Relaxed crystal structures

Pt5SiSb2 (I4/mcm), relaxed in r2SCAN:
{"group": "I4/mcm", "cell": {"a": 9.52, "c": 6.588}, "sites": [["Pt", "4b", 0, 0.5, 0.25], ["Pt", "16k", 0.0739, 0.1895, 0], ["Si", "4a", 0, 0, 0.25], ["Sb", "8h", 0.1508, 0.6508, 0]]}

Ir5SiSb2 (I4/mcm), relaxed in r2SCAN:
{"group": "I4/mcm", "cell": {"a": 9.77, "c": 5.469}, "sites": [["Ir", "4b", 0, 0.5, 0.25], ["Ir", "16k", 0.0601, 0.1993, 0], ["Si", "4a", 0, 0, 0.25], ["Sb", "8h", 0.1643, 0.6643, 0]]}

Mo5SiSb2 (I4/mcm), relaxed in r2SCAN:
{"group": "I4/mcm", "cell": {"a": 10.22, "c": 4.994}, "sites": [["Mo", "4b", 0, 0.5, 0.25], ["Mo", "16k", 0.0697, 0.2156, 0], ["Si", "4a", 0, 0, 0.25], ["Sb", "8h", 0.1703, 0.6703, 0]]}

Nb4PtSiSb2 (I4/mcm), relaxed in r2SCAN:
{"group": "I4/mcm", "cell": {"a": 10.517, "c": 5.142}, "sites": [["Pt", "4b", 0, 0.5, 0.25], ["Nb", "16k", 0.078, 0.2065, 0], ["Si", "4a", 0, 0, 0.25], ["Sb", "8h", 0.1596, 0.6596, 0]]}

Nb4CuSiSb2 (I4/mcm), relaxed in r2SCAN:
{"group": "I4/mcm", "cell": {"a": 10.573, "c": 4.972}, "sites": [["Cu", "4b", 0, 0.5, 0.25], ["Nb", "16k", 0.0791, 0.2063, 0], ["Si", "4a", 0, 0, 0.25], ["Sb", "8h", 0.1561, 0.6561, 0]]}

Ti5SbTe2 (I4/mcm), relaxed in r2SCAN:
{"group": "I4/mcm", "cell": {"a": 10.429, "c": 5.454}, "sites": [["Ti", "4b", 0, 0.5, 0.25], ["Ti", "16k", 0.0751, 0.2262, 0], ["Sb", "4a", 0, 0, 0.25], ["Te", "8h", 0.1641, 0.6641, 0]]}

Ti5Sb3 (I4/mcm), relaxed in r2SCAN:
{"group": "I4/mcm", "cell": {"a": 10.475, "c": 5.447}, "sites": [["Ti", "4b", 0, 0.5, 0.25], ["Ti", "16k", 0.077, 0.2273, 0], ["Sb", "4a", 0, 0, 0.25], ["Sb", "8h", 0.1637, 0.6637, 0]]}

Ti4MoSiSb2 (I4/mcm), relaxed in r2SCAN:
{"group": "I4/mcm", "cell": {"a": 10.311, "c": 5.145}, "sites": [["Mo", "4b", 0, 0.5, 0.25], ["Ti", "16k", 0.0711, 0.2126, 0], ["Si", "4a", 0, 0, 0.25], ["Sb", "8h", 0.1664, 0.6664, 0]]}

Nb5SiSb2 (I4/mcm), relaxed in r2SCAN:
{"group": "I4/mcm", "cell": {"a": 10.549, "c": 5.177}, "sites": [["Nb", "4b", 0, 0.5, 0.25], ["Nb", "16k", 0.0714, 0.2116, 0], ["Si", "4a", 0, 0, 0.25], ["Sb", "8h", 0.1678, 0.6678, 0]]}

Ti5NiSb2 (I4/mcm), relaxed in r2SCAN:
{"group": "I4/mcm", "cell": {"a": 10.416, "c": 5.092}, "sites": [["Ti", "4b", 0, 0.5, 0.25], ["Ti", "16k", 0.0711, 0.2059, 0], ["Ni", "4a", 0, 0, 0.25], ["Sb", "8h", 0.1639, 0.6639, 0]]}
